Relaxed structures from a DFT study of the reaction N-SiH3* + NH3 → N-SiH2(NH2)* + H2 (co-reactant's ligand exchange; following N-H* + SiH3(NiPr2) → N-SiH3* + HNiPr2; the grafted Si is bonded to one NH of the surface) on β-Si3N4(0001) with 6.0 NH2 and 6.0 NH per nm²

They can include metastable forms and reference structures, such as a clean host or a free molecule. Learned potentials proposed many of the starting structures, and made any amorphous part.

A slab (H48N70Si46), relaxed in r2SCAN+rVV10 with the first 60 atoms held:
164
Lattice="13.1581 0 0 -6.5791 11.3953 0 0 0 27.5" pbc="T T F"
H 10.907 0.976 6
H 6.859 1.361 6
H 1.971 1.461 6
H 4.328 4.775 6
H 0.28 5.159 6
H 8.55 5.26 6
H -2.251 8.573 6
H 6.859 8.958 6
H 1.971 9.058 6
H 4.546 1.866 6.36
H -0.657 2.727 6.36
H 9.269 3.005 6.359
H -2.033 5.664 6.36
H 5.922 6.525 6.36
H 2.689 6.803 6.359
H 4.546 9.463 6.36
H -0.657 10.323 6.36
H -3.89 10.602 6.359
N 8.772 0 7.197
Si 10.487 0.212 7.197
Si 7.731 1.379 7.197
Si 1.52 2.207 7.197
N -0.203 2.392 7.197
N 4.609 2.426 7.197
N 8.752 2.779 7.197
N 2.193 3.798 7.197
Si 3.908 4.011 7.197
Si 1.152 5.177 7.197
Si 8.099 6.006 7.197
N -1.97 6.225 7.197
N 6.376 6.191 7.197
N 2.173 6.577 7.197
N -4.386 7.597 7.197
Si -2.672 7.809 7.197
Si 7.731 8.975 7.197
Si 1.52 9.804 7.197
N -0.203 9.989 7.197
N 4.609 10.023 7.197
N -4.406 10.375 7.197
N 4.386 0 8.649
N 10.985 1.02 8.649
N 1.97 1.372 8.649
N 6.783 1.406 8.649
Si 5.059 1.591 8.649
Si -1.152 2.42 8.649
Si 9.251 3.586 8.649
N -2.193 3.799 8.649
N 4.406 4.818 8.649
N 0.203 5.205 8.649
N 8.549 5.171 8.649
Si -1.52 5.389 8.649
Si 5.427 6.218 8.649
Si 2.672 7.384 8.649
N 4.386 7.597 8.649
N -2.173 8.617 8.649
N 1.97 8.969 8.649
N 6.782 9.003 8.649
Si 5.059 9.188 8.649
Si -1.152 10.017 8.649
Si -3.908 11.183 8.649
Si 10.492 0.202 10.103
Si 7.738 1.39 10.104
Si 1.506 2.208 10.102
N -0.219 2.393 10.094
N 4.619 2.413 10.095
N 8.76 2.792 10.095
N 2.194 3.799 10.132
Si 3.915 3.998 10.102
Si 1.159 5.188 10.101
Si 8.086 6.005 10.103
N -1.961 6.212 10.094
N 6.361 6.19 10.094
N 2.182 6.59 10.093
N -4.386 7.596 10.131
Si -2.665 7.798 10.102
Si 7.739 8.986 10.101
Si 1.505 9.803 10.103
N -0.219 9.988 10.093
N 4.617 10.01 10.094
N -4.4 10.389 10.094
N 2.193 11.394 10.133
N 4.385 0.002 11.645
N 10.989 1.005 11.556
N 1.951 1.376 11.556
N 6.798 1.42 11.559
Si 5.079 1.587 11.557
Si -1.164 2.41 11.555
Si 9.246 3.6 11.559
N -2.194 3.8 11.648
N 4.412 4.801 11.556
N 0.215 5.222 11.556
N 8.529 5.174 11.558
Si -1.506 5.386 11.556
Si 5.417 6.206 11.555
Si 2.669 7.399 11.553
N 4.387 7.596 11.649
N -2.169 8.601 11.556
N 1.947 8.969 11.559
N 6.794 9.014 11.556
Si 5.075 9.184 11.553
Si -1.165 10.008 11.553
Si -3.912 11.2 11.554
N -0.155 2.43 12.933
N 4.567 2.452 12.94
N 8.756 2.721 12.94
N 6.423 6.222 12.938
N -2.02 6.253 12.936
N 2.19 6.509 12.936
N -0.16 10.028 12.93
N 4.563 10.054 12.93
N -4.403 10.322 12.937
Si 10.48 0.234 13.024
Si 7.724 1.361 13.027
Si 1.538 2.208 13.019
Si 3.9 4.021 13.018
Si 1.144 5.154 13.017
Si 8.118 6.007 13.022
Si -2.682 7.826 13.02
Si 7.724 8.961 13.016
Si 1.532 9.813 13.02
N 2.196 3.796 13.183
N -4.388 7.599 13.188
N 2.196 11.391 13.189
H 4.16 1.819 13.627
H 9.507 2.675 13.63
H -0.495 3.106 13.618
H -2.432 5.62 13.621
H 2.97 6.42 13.588
H 6.076 6.888 13.625
H -3.645 10.276 13.618
H -0.503 10.699 13.617
H 4.221 9.429 13.653
H 1.76 7.924 14.289
N 10.928 1.132 14.429
N 6.726 1.285 14.431
N 2.096 1.376 14.427
N 4.338 4.933 14.424
N 0.145 5.099 14.425
N 8.677 5.176 14.428
N -2.237 8.728 14.426
N 1.966 8.913 14.429
N 6.723 8.923 14.438
H 11.912 1.356 14.498
H 1.787 0.424 14.559
H 6.072 2.034 14.598
H 8.378 4.221 14.565
H 5.322 5.119 14.56
H -0.521 5.849 14.55
H -1.256 8.932 14.557
H 6.124 9.729 14.565
H 10.621 0.655 15.27
H 7.204 0.999 15.275
H 2.025 1.91 15.282
H 3.905 4.607 15.277
H 0.643 4.905 15.283
H 8.633 5.708 15.285
H -2.66 8.4 15.283
H 7.265 8.751 15.276
Si 2.232 9.374 16.045
H 4.568 8.969 16.06
N 3.909 9.692 16.322
H 1.546 10.636 16.441
H 1.688 8.273 16.894
H 4.18 10.09 17.211

A slab (H48N70Si46), relaxed in r2SCAN+rVV10 with the first 60 atoms held:
164
Lattice="13.1581 0 0 -6.5791 11.3953 0 0 0 27.5" pbc="T T F"
H 10.907 0.976 6
H 6.859 1.361 6
H 1.971 1.461 6
H 4.328 4.775 6
H 0.28 5.159 6
H 8.55 5.26 6
H -2.251 8.573 6
H 6.859 8.958 6
H 1.971 9.058 6
H 4.546 1.866 6.36
H -0.657 2.727 6.36
H 9.269 3.005 6.359
H -2.033 5.664 6.36
H 5.922 6.525 6.36
H 2.689 6.803 6.359
H 4.546 9.463 6.36
H -0.657 10.323 6.36
H -3.89 10.602 6.359
N 8.772 0 7.197
Si 10.487 0.212 7.197
Si 7.731 1.379 7.197
Si 1.52 2.207 7.197
N -0.203 2.392 7.197
N 4.609 2.426 7.197
N 8.752 2.779 7.197
N 2.193 3.798 7.197
Si 3.908 4.011 7.197
Si 1.152 5.177 7.197
Si 8.099 6.006 7.197
N -1.97 6.225 7.197
N 6.376 6.191 7.197
N 2.173 6.577 7.197
N -4.386 7.597 7.197
Si -2.672 7.809 7.197
Si 7.731 8.975 7.197
Si 1.52 9.804 7.197
N -0.203 9.989 7.197
N 4.609 10.023 7.197
N -4.406 10.375 7.197
N 4.386 0 8.649
N 10.985 1.02 8.649
N 1.97 1.372 8.649
N 6.783 1.406 8.649
Si 5.059 1.591 8.649
Si -1.152 2.42 8.649
Si 9.251 3.586 8.649
N -2.193 3.799 8.649
N 4.406 4.818 8.649
N 0.203 5.205 8.649
N 8.549 5.171 8.649
Si -1.52 5.389 8.649
Si 5.427 6.218 8.649
Si 2.672 7.384 8.649
N 4.386 7.597 8.649
N -2.173 8.617 8.649
N 1.97 8.969 8.649
N 6.782 9.003 8.649
Si 5.059 9.188 8.649
Si -1.152 10.017 8.649
Si -3.908 11.183 8.649
Si 10.493 0.2 10.104
Si 7.738 1.387 10.102
Si 1.504 2.208 10.102
N -0.221 2.392 10.096
N 4.618 2.413 10.095
N 8.76 2.79 10.093
N 2.193 3.798 10.131
Si 3.914 3.998 10.101
Si 1.16 5.19 10.101
Si 8.086 6.01 10.099
N -1.961 6.212 10.094
N 6.361 6.189 10.093
N 2.182 6.592 10.095
N -4.385 7.598 10.127
Si -2.665 7.798 10.102
Si 7.739 8.987 10.102
Si 1.505 9.802 10.106
N -0.219 9.989 10.093
N 4.618 10.01 10.096
N -4.4 10.39 10.094
N 2.194 11.393 10.134
Si 9.246 3.606 11.546
N 4.382 0.002 11.645
N 10.986 1.002 11.56
N 1.947 1.375 11.557
N 6.797 1.418 11.556
Si 5.077 1.586 11.556
Si -1.166 2.406 11.558
N 4.412 4.8 11.555
N 0.217 5.222 11.557
N 8.538 5.18 11.551
Si -1.503 5.387 11.555
Si 5.418 6.205 11.554
Si 2.671 7.402 11.556
N 4.39 7.597 11.649
N -2.168 8.601 11.554
N 1.947 8.971 11.565
N 6.799 9.011 11.557
Si 5.08 9.184 11.556
Si -1.166 10.009 11.552
Si -3.915 11.199 11.556
N -2.194 3.799 11.653
N -0.159 2.434 12.942
N 4.567 2.451 12.939
N 8.734 2.733 12.924
N 6.425 6.212 12.935
N -2.014 6.253 12.937
N 2.196 6.512 12.941
N -0.161 10.031 12.927
N 4.574 10.057 12.933
N -4.409 10.323 12.938
Si 10.474 0.223 13.03
Si 7.715 1.361 13.028
Si 1.538 2.207 13.021
Si 3.901 4.02 13.018
Si 1.149 5.159 13.016
Si 8.12 6.01 13.013
Si -2.677 7.828 13.02
Si 7.722 8.959 13.026
Si 1.528 9.809 13.032
N 8.77 0.002 13.193
N 2.195 3.796 13.182
N -4.381 7.596 13.181
H 4.16 1.818 13.626
H -0.471 3.152 13.597
H -2.414 5.62 13.627
H 2.984 6.408 13.583
H 6.092 6.9 13.611
H -3.658 10.289 13.627
H -0.519 10.681 13.625
H 9.417 2.835 13.665
H 4.277 9.435 13.68
H 1.883 7.936 14.32
N 6.741 1.31 14.44
N 2.095 1.374 14.428
N 4.333 4.933 14.42
N 0.144 5.096 14.424
N 8.662 5.17 14.432
N -2.231 8.725 14.426
N 1.975 8.942 14.447
N 6.739 8.855 14.434
N 10.986 0.969 14.501
H 11.885 1.432 14.488
H 1.768 0.428 14.565
H 6.064 2.032 14.626
H 8.232 4.275 14.616
H 5.308 5.156 14.555
H -0.503 5.861 14.553
H -1.25 8.911 14.576
H 6.041 9.544 14.665
H 10.315 1.475 15.058
H 7.147 0.909 15.272
H 2.027 1.911 15.281
H 3.896 4.631 15.279
H 0.654 4.909 15.277
H 8.646 5.746 15.264
H -2.683 8.429 15.28
H 7.199 8.51 15.263
H 4.345 10.736 15.876
Si 2.331 9.497 16.024
N 3.993 9.865 16.27
H 1.457 10.676 16.307
H 2.004 8.423 17.001
H 4.388 9.687 17.181

A slab (H48N70Si46), relaxed in r2SCAN+rVV10 with the first 60 atoms held:
164
Lattice="13.1581 0 0 -6.5791 11.3953 0 0 0 27.5" pbc="T T F"
H 10.907 0.976 6
H 6.859 1.361 6
H 1.971 1.461 6
H 4.328 4.775 6
H 0.28 5.159 6
H 8.55 5.26 6
H -2.251 8.573 6
H 6.859 8.958 6
H 1.971 9.058 6
H 4.546 1.866 6.36
H -0.657 2.727 6.36
H 9.269 3.005 6.359
H -2.033 5.664 6.36
H 5.922 6.525 6.36
H 2.689 6.803 6.359
H 4.546 9.463 6.36
H -0.657 10.323 6.36
H -3.89 10.602 6.359
N 8.772 0 7.197
Si 10.487 0.212 7.197
Si 7.731 1.379 7.197
Si 1.52 2.207 7.197
N -0.203 2.392 7.197
N 4.609 2.426 7.197
N 8.752 2.779 7.197
N 2.193 3.798 7.197
Si 3.908 4.011 7.197
Si 1.152 5.177 7.197
Si 8.099 6.006 7.197
N -1.97 6.225 7.197
N 6.376 6.191 7.197
N 2.173 6.577 7.197
N -4.386 7.597 7.197
Si -2.672 7.809 7.197
Si 7.731 8.975 7.197
Si 1.52 9.804 7.197
N -0.203 9.989 7.197
N 4.609 10.023 7.197
N -4.406 10.375 7.197
N 4.386 0 8.649
N 10.985 1.02 8.649
N 1.97 1.372 8.649
N 6.783 1.406 8.649
Si 5.059 1.591 8.649
Si -1.152 2.42 8.649
Si 9.251 3.586 8.649
N -2.193 3.799 8.649
N 4.406 4.818 8.649
N 0.203 5.205 8.649
N 8.549 5.171 8.649
Si -1.52 5.389 8.649
Si 5.427 6.218 8.649
Si 2.672 7.384 8.649
N 4.386 7.597 8.649
N -2.173 8.617 8.649
N 1.97 8.969 8.649
N 6.782 9.003 8.649
Si 5.059 9.188 8.649
Si -1.152 10.017 8.649
Si -3.908 11.183 8.649
Si 10.494 0.201 10.105
Si 7.738 1.388 10.102
Si 1.504 2.208 10.102
N -0.221 2.392 10.097
N 4.619 2.414 10.095
N 8.76 2.791 10.093
N 2.193 3.798 10.131
Si 3.915 3.998 10.102
Si 1.16 5.189 10.101
Si 8.086 6.008 10.1
N -1.962 6.211 10.095
N 6.361 6.19 10.094
N 2.182 6.591 10.095
N -4.385 7.597 10.128
Si -2.664 7.797 10.102
Si 7.739 8.987 10.101
Si 1.506 9.803 10.105
N -0.219 9.989 10.092
N 4.618 10.01 10.095
N -4.399 10.389 10.094
N 2.194 11.394 10.133
Si 9.245 3.603 11.55
N 4.384 0.004 11.642
N 10.988 1 11.563
N 1.947 1.375 11.557
N 6.799 1.42 11.557
Si 5.079 1.588 11.557
Si -1.165 2.405 11.56
N 4.412 4.8 11.557
N 0.217 5.219 11.556
N 8.534 5.178 11.554
Si -1.503 5.385 11.556
Si 5.417 6.205 11.555
Si 2.669 7.403 11.556
N 4.388 7.596 11.649
N -2.167 8.6 11.555
N 1.947 8.972 11.564
N 6.798 9.011 11.555
Si 5.078 9.182 11.553
Si -1.166 10.01 11.55
Si -3.911 11.2 11.554
N 10.964 3.798 11.653
N -0.159 2.431 12.944
N 4.568 2.452 12.939
N 8.741 2.727 12.929
N 6.425 6.22 12.937
N -2.016 6.251 12.936
N 2.19 6.511 12.937
N -0.162 10.033 12.925
N 4.572 10.053 12.93
N -4.398 10.32 12.934
Si 10.475 0.222 13.034
Si 7.718 1.357 13.028
Si 1.538 2.206 13.022
Si 3.9 4.021 13.019
Si 1.148 5.156 13.017
Si 8.119 6.009 13.017
Si -2.675 7.827 13.021
Si 7.731 8.958 13.015
Si 1.527 9.807 13.033
N 2.195 3.795 13.183
N -4.38 7.595 13.185
N 2.193 11.394 13.193
H 4.163 1.819 13.627
H -0.47 3.149 13.599
H -2.419 5.619 13.626
H 2.966 6.429 13.595
H 6.081 6.89 13.624
H -3.643 10.28 13.618
H -0.517 10.685 13.622
H 9.45 2.789 13.65
H 4.262 9.429 13.669
H 1.777 7.939 14.343
N 6.738 1.3 14.438
N 2.1 1.372 14.427
N 4.336 4.932 14.424
N 0.144 5.093 14.423
N 8.664 5.17 14.432
N -2.228 8.724 14.427
N 6.735 8.909 14.433
N 10.98 0.974 14.499
H 11.863 1.463 14.518
N 1.949 8.935 14.452
H 1.784 0.422 14.558
H 6.068 2.029 14.621
H 8.268 4.255 14.597
H 5.316 5.131 14.562
H -0.509 5.852 14.555
H -1.247 8.918 14.567
H 6.12 9.7 14.566
H 10.301 1.371 15.128
H 7.161 0.928 15.276
H 2.028 1.902 15.284
H 3.899 4.617 15.279
H 0.647 4.896 15.278
H 8.627 5.731 15.272
H -2.663 8.409 15.283
H 7.265 8.729 15.277
H 4.428 10.618 15.927
Si 2.378 9.462 16.03
H 4.686 9.025 16.342
H 1.662 10.728 16.344
N 4.028 9.791 16.362
H 1.959 8.376 16.953

A slab (H48N70Si46), relaxed in r2SCAN+rVV10 with the first 60 atoms held:
164
Lattice="13.1581 0 0 -6.5791 11.3953 0 0 0 27.5" pbc="T T F"
H 10.907 0.976 6
H 6.859 1.361 6
H 1.971 1.461 6
H 4.328 4.775 6
H 0.28 5.159 6
H 8.55 5.26 6
H -2.251 8.573 6
H 6.859 8.958 6
H 1.971 9.058 6
H 4.546 1.866 6.36
H -0.657 2.727 6.36
H 9.268 3.005 6.359
H -2.033 5.664 6.36
H 5.922 6.525 6.36
H 2.69 6.803 6.359
H 4.546 9.463 6.36
H -0.657 10.323 6.36
H -3.89 10.602 6.359
N 8.772 0 7.197
Si 10.487 0.212 7.197
Si 7.731 1.378 7.197
Si 1.52 2.207 7.197
N -0.203 2.392 7.197
N 4.609 2.426 7.197
N 8.752 2.779 7.197
N 2.193 3.798 7.197
Si 3.908 4.011 7.197
Si 1.152 5.177 7.197
Si 8.099 6.006 7.197
N -1.97 6.225 7.197
N 6.376 6.19 7.197
N 2.173 6.577 7.197
N -4.386 7.597 7.197
Si -2.672 7.809 7.197
Si 7.731 8.975 7.197
Si 1.52 9.804 7.197
N -0.203 9.989 7.197
N 4.609 10.023 7.197
N -4.406 10.375 7.197
N 4.386 0 8.649
N 10.985 1.02 8.649
N 1.97 1.372 8.649
N 6.782 1.406 8.649
Si 5.059 1.591 8.649
Si -1.152 2.42 8.649
Si 9.251 3.586 8.649
N -2.193 3.798 8.649
N 4.406 4.818 8.649
N 0.203 5.205 8.649
N 8.549 5.171 8.649
Si -1.52 5.39 8.649
Si 5.427 6.218 8.649
Si 2.672 7.384 8.649
N 4.386 7.597 8.649
N -2.173 8.617 8.649
N 1.97 8.969 8.649
N 6.782 9.003 8.649
Si 5.059 9.188 8.649
Si -1.152 10.017 8.649
Si -3.908 11.183 8.649
Si 10.492 0.201 10.102
Si 7.738 1.39 10.103
Si 1.505 2.208 10.102
N -0.219 2.392 10.095
N 4.618 2.414 10.095
N 8.76 2.792 10.094
N 2.192 3.799 10.132
Si 3.914 3.998 10.102
Si 1.158 5.189 10.102
Si 8.086 6.006 10.102
N -1.962 6.212 10.095
N 6.36 6.191 10.095
N 2.182 6.59 10.095
N -4.386 7.597 10.131
Si -2.665 7.797 10.102
Si 7.738 8.987 10.102
Si 1.505 9.803 10.104
N -0.22 9.987 10.094
N 4.616 10.01 10.095
N -4.399 10.389 10.095
N 2.193 11.393 10.132
N 4.384 0.003 11.646
N 10.988 1.003 11.555
N 1.952 1.377 11.556
N 6.798 1.419 11.556
Si 5.08 1.588 11.557
Si -1.164 2.408 11.557
Si 9.244 3.6 11.558
N 10.964 3.798 11.65
N 4.41 4.802 11.556
N 0.215 5.222 11.557
N 8.531 5.176 11.557
Si -1.506 5.385 11.556
Si 5.417 6.206 11.556
Si 2.669 7.4 11.555
N -2.17 8.601 11.556
N 1.945 8.969 11.563
N 6.796 9.016 11.557
Si 5.077 9.186 11.555
Si -1.167 10.008 11.553
Si -3.912 11.2 11.556
N 4.387 7.599 11.652
N -0.155 2.423 12.935
N 4.57 2.455 12.937
N 8.745 2.727 12.939
N 6.422 6.219 12.938
N -2.021 6.251 12.937
N 2.192 6.511 12.941
N -0.164 10.027 12.933
N 4.564 10.057 12.935
N -4.404 10.323 12.938
Si 10.473 0.235 13.022
Si 7.716 1.365 13.031
Si 1.539 2.208 13.02
Si 3.901 4.021 13.018
Si 1.144 5.155 13.018
Si 8.117 6.007 13.021
Si -2.683 7.825 13.018
Si 7.724 8.961 13.02
Si 1.527 9.816 13.021
N 8.771 -0.001 13.184
N 2.195 3.797 13.183
N -4.387 7.598 13.187
H 4.181 1.823 13.634
H 9.496 2.688 13.628
H -0.499 3.092 13.623
H -2.437 5.618 13.619
H 2.98 6.406 13.583
H 6.08 6.893 13.621
H 4.213 9.42 13.644
H -3.651 10.284 13.624
H -0.505 10.711 13.609
H 1.839 7.925 14.291
N 10.91 1.147 14.42
N 6.734 1.277 14.435
N 2.096 1.377 14.43
N 4.333 4.935 14.421
N 0.144 5.098 14.426
N 8.675 5.176 14.429
N -2.229 8.723 14.427
N 1.968 8.926 14.436
N 6.722 8.897 14.431
H -0.524 5.846 14.549
H -1.242 8.912 14.536
H 1.777 0.428 14.564
H 11.89 1.347 14.56
H 8.363 4.226 14.569
H 5.313 5.135 14.564
H 6.09 9.669 14.59
H 6.089 2.017 14.657
H 7.147 0.831 15.246
H 10.47 0.828 15.272
H 2.024 1.914 15.283
H 3.888 4.631 15.276
H 0.646 4.909 15.283
H 8.62 5.714 15.283
H -2.636 8.372 15.284
H 7.219 8.657 15.277
Si 2.322 9.403 16.028
H 3.605 10.148 16.18
N 1.145 10.512 16.647
H 0.179 10.215 16.678
H 2.447 8.138 16.809
H 1.372 11.01 17.496

A slab (H48N70Si46), relaxed in r2SCAN+rVV10 with the first 60 atoms held:
164
Lattice="13.1581 0 0 -6.5791 11.3953 0 0 0 27.5" pbc="T T F"
H 10.907 0.976 6
H 6.859 1.361 6
H 1.971 1.461 6
H 4.328 4.775 6
H 0.28 5.159 6
H 8.55 5.26 6
H -2.251 8.573 6
H 6.859 8.958 6
H 1.971 9.058 6
H 4.546 1.866 6.36
H -0.657 2.727 6.36
H 9.269 3.005 6.359
H -2.033 5.664 6.36
H 5.922 6.525 6.36
H 2.689 6.803 6.359
H 4.546 9.463 6.36
H -0.657 10.323 6.36
H -3.89 10.602 6.359
N 8.772 0 7.197
Si 10.487 0.212 7.197
Si 7.731 1.379 7.197
Si 1.52 2.207 7.197
N -0.203 2.392 7.197
N 4.609 2.426 7.197
N 8.752 2.779 7.197
N 2.193 3.798 7.197
Si 3.908 4.011 7.197
Si 1.152 5.177 7.197
Si 8.099 6.006 7.197
N -1.97 6.225 7.197
N 6.376 6.191 7.197
N 2.173 6.577 7.197
N -4.386 7.597 7.197
Si -2.672 7.809 7.197
Si 7.731 8.975 7.197
Si 1.52 9.804 7.197
N -0.203 9.989 7.197
N 4.609 10.023 7.197
N -4.406 10.375 7.197
N 4.386 0 8.649
N 10.985 1.02 8.649
N 1.97 1.372 8.649
N 6.783 1.406 8.649
Si 5.059 1.591 8.649
Si -1.152 2.42 8.649
Si 9.251 3.586 8.649
N -2.193 3.799 8.649
N 4.406 4.818 8.649
N 0.203 5.205 8.649
N 8.549 5.171 8.649
Si -1.52 5.389 8.649
Si 5.427 6.218 8.649
Si 2.672 7.384 8.649
N 4.386 7.597 8.649
N -2.173 8.617 8.649
N 1.97 8.969 8.649
N 6.782 9.003 8.649
Si 5.059 9.188 8.649
Si -1.152 10.017 8.649
Si -3.908 11.183 8.649
N 8.772 0 10.133
Si 10.493 0.201 10.103
Si 7.738 1.391 10.103
Si 1.506 2.208 10.101
N -0.219 2.393 10.094
N 4.617 2.413 10.095
N 8.76 2.792 10.095
N 2.194 3.799 10.131
Si 3.915 3.999 10.102
Si 1.159 5.189 10.102
Si 8.086 6.006 10.102
N -1.961 6.212 10.095
N 6.361 6.189 10.094
N 2.183 6.59 10.094
N -4.387 7.597 10.13
Si -2.666 7.797 10.103
Si 7.738 8.987 10.102
Si 1.506 9.804 10.101
N -0.218 9.989 10.093
N 4.616 10.009 10.095
N -4.4 10.39 10.094
N 4.383 0.001 11.645
N 10.992 1.002 11.557
N 1.951 1.377 11.556
N 6.793 1.422 11.559
Si 5.073 1.586 11.556
Si -1.163 2.41 11.556
Si 9.249 3.603 11.556
N -2.191 3.801 11.648
N 4.415 4.798 11.558
N 0.219 5.221 11.557
N 8.533 5.176 11.556
Si -1.502 5.389 11.558
Si 5.42 6.204 11.557
Si 2.671 7.399 11.554
N 4.389 7.595 11.649
N -2.171 8.601 11.555
N 1.953 8.971 11.556
N 6.795 9.017 11.556
Si 5.075 9.183 11.556
Si -1.167 10.006 11.551
Si -3.915 11.199 11.555
N -0.156 2.425 12.937
N 4.563 2.446 12.943
N 8.76 2.724 12.937
N 6.426 6.219 12.938
N -2.01 6.258 12.938
N 2.19 6.516 12.94
N -0.156 10.023 12.923
N 4.557 10.049 12.937
N -4.407 10.325 12.938
Si 10.479 0.231 13.023
Si 7.725 1.366 13.018
Si 1.537 2.209 13.019
Si 3.901 4.02 13.02
Si 1.147 5.159 13.02
Si 8.123 6.01 13.019
Si -2.675 7.831 13.026
Si 7.724 8.96 13.019
Si 1.535 9.813 13.013
N 8.773 0.003 13.181
N 2.196 3.797 13.183
N -4.383 7.6 13.18
H 4.133 1.814 13.619
H 9.519 2.674 13.617
H -0.497 3.1 13.621
H -2.415 5.626 13.628
H 2.969 6.429 13.595
H 6.086 6.896 13.619
H 4.177 9.417 13.639
H -3.647 10.277 13.616
H -0.529 10.64 13.639
H 1.801 7.957 14.318
N 10.917 1.133 14.428
N 2.099 1.376 14.426
N 4.34 4.929 14.423
N 0.15 5.099 14.429
N 8.685 5.179 14.425
N -2.257 8.728 14.439
N 6.723 8.891 14.427
N 2.002 8.95 14.436
N 6.747 1.326 14.457
H 6.066 2.072 14.521
H 1.787 0.424 14.555
H 11.896 1.345 14.553
H 8.381 4.227 14.563
H 5.318 5.14 14.558
H -0.505 5.855 14.567
H 6.074 9.651 14.577
H -1.292 8.9 14.684
H 10.504 0.775 15.279
H 7.33 1.318 15.287
H 2.024 1.908 15.282
H 3.902 4.624 15.28
H 0.651 4.891 15.282
H 8.642 5.713 15.281
H -2.779 8.458 15.261
H 7.216 8.658 15.278
H -0.212 10.807 15.941
Si 1.81 9.534 16.033
H 2.774 10.658 16.226
N 0.189 9.997 16.398
H 2.142 8.462 17.007
H -0.137 9.929 17.35
